Relaxed structures from a DFT study of the gas-phase ligand exchange RhCl(CO)2 + Al(N(CH3)2)3 → Rh(N(CH3)2)(CO)2 + Al(N(CH3)2)2Cl

They can include metastable forms and fragments. Learned potentials proposed many of the starting structures.

A free molecule (4 C, 6 H, 1 N, 2 O and 1 Rh atoms, singlet), relaxed in ωB97X-D3(BJ):
14
pbc="F F F"
Rh -0.648 -0.496 1.097
C -0.403 0.183 -1.77
H -1.493 0.07 -1.681
H -0.172 1.25 -1.959
H -0.07 -0.391 -2.654
N 0.264 -0.304 -0.574
C 1.702 -0.106 -0.661
H 2.118 -0.692 -1.502
H 2.197 -0.438 0.263
H 1.957 0.957 -0.838
C -1.535 -1.378 2.53
O -2.068 -1.912 3.387
C -0.865 1.117 1.932
O -0.985 2.14 2.43

The products' complex (1 Al, 8 C, 1 Cl, 18 H, 3 N, 2 O and 1 Rh atoms, singlet), relaxed in ωB97X-D3(BJ):
34
pbc="F F F"
Rh 1.343 -1.596 -0.739
C 2.924 -2.365 -0.089
O 3.879 -2.834 0.32
C 1.236 -2.836 -2.141
O 1.158 -3.594 -2.99
Cl 1.193 2.192 -1.479
Al 0.048 0.862 -0.239
C -0.588 -0.374 -2.769
H 0.299 0.145 -3.151
H -0.717 -1.321 -3.321
H -1.471 0.258 -2.975
N -0.452 -0.62 -1.327
C -1.608 -1.394 -0.847
H -1.551 -1.55 0.238
H -2.552 -0.862 -1.058
H -1.656 -2.381 -1.338
C -2.573 1.887 0.11
H -2.677 2.974 -0.09
H -2.696 1.372 -0.858
H -3.429 1.591 0.75
N -1.301 1.557 0.715
C -1.065 2.309 1.929
H -1.789 2.048 2.728
H -0.055 2.11 2.325
H -1.137 3.404 1.768
C 0.756 -0.735 2.029
H 1.428 -1.521 2.415
H 0.631 0.026 2.819
H -0.229 -1.184 1.843
N 1.297 -0.133 0.801
C 2.586 0.511 1.094
H 3.289 -0.205 1.555
H 3.031 0.906 0.173
H 2.451 1.351 1.799

An intermediate (1 Al, 8 C, 1 Cl, 18 H, 3 N, 2 O and 1 Rh atoms, singlet), relaxed in ωB97X-D3(BJ):
34
pbc="F F F"
Rh 1.052 2.183 -1.185
C 0.986 3.756 -0.215
O 0.948 4.72 0.394
C 1.294 3.11 -2.815
O 1.437 3.651 -3.805
Cl 1.122 0.047 -2.283
Al -0.033 -0.498 -0.394
C -2.741 -1.314 -0.684
H -3.197 -1.38 -1.693
H -3.574 -1.202 0.04
H -2.249 -2.278 -0.482
N -1.791 -0.226 -0.589
C -2.383 1.045 -0.938
H -1.623 1.846 -0.953
H -3.177 1.351 -0.226
H -2.843 1.026 -1.947
C -0.147 -2.706 1.346
H -1.039 -2.129 1.644
H -0.481 -3.743 1.136
H 0.524 -2.758 2.23
N 0.502 -2.099 0.203
C 1.692 -2.814 -0.196
H 2.163 -2.338 -1.069
H 1.469 -3.864 -0.474
H 2.451 -2.851 0.615
C 2.126 0.6 1.01
H 2.034 -0.164 1.8
H 2.665 1.471 1.421
H 2.727 0.172 0.195
N 0.793 0.989 0.512
C -0.016 1.502 1.626
H -0.999 1.83 1.267
H 0.484 2.349 2.127
H -0.176 0.712 2.382

The reactants' complex (1 Al, 8 C, 1 Cl, 18 H, 3 N, 2 O and 1 Rh atoms, singlet), relaxed in ωB97X-D3(BJ):
34
pbc="F F F"
Rh -1.972 -1.061 0.539
C -2.042 0.55 1.485
O -2.232 1.487 2.107
C -3.688 -0.743 -0.199
O -4.692 -0.57 -0.696
Cl -2.194 -3.162 -0.408
Al 0.228 0.091 -0.144
C 0.008 2.869 -0.018
H -0.706 3.373 0.664
H 0.785 3.611 -0.287
H -0.538 2.615 -0.943
N 0.581 1.679 0.583
C 1.312 1.975 1.795
H 2.082 2.751 1.619
H 1.834 1.084 2.174
H 0.653 2.353 2.605
C 0.718 -2.621 0.547
H 0.265 -3.5 1.029
H 0.59 -2.734 -0.536
H 1.798 -2.6 0.778
N 0.095 -1.375 1.019
C 0.313 -1.235 2.464
H -0.044 -0.263 2.828
H 1.389 -1.315 2.703
H -0.216 -2.029 3.018
C 1.312 0.847 -2.612
H 0.724 1.391 -3.379
H 1.745 1.592 -1.928
H 2.148 0.346 -3.138
N 0.495 -0.109 -1.885
C -0.07 -1.118 -2.76
H -0.675 -0.658 -3.566
H 0.721 -1.719 -3.25
H -0.726 -1.805 -2.208
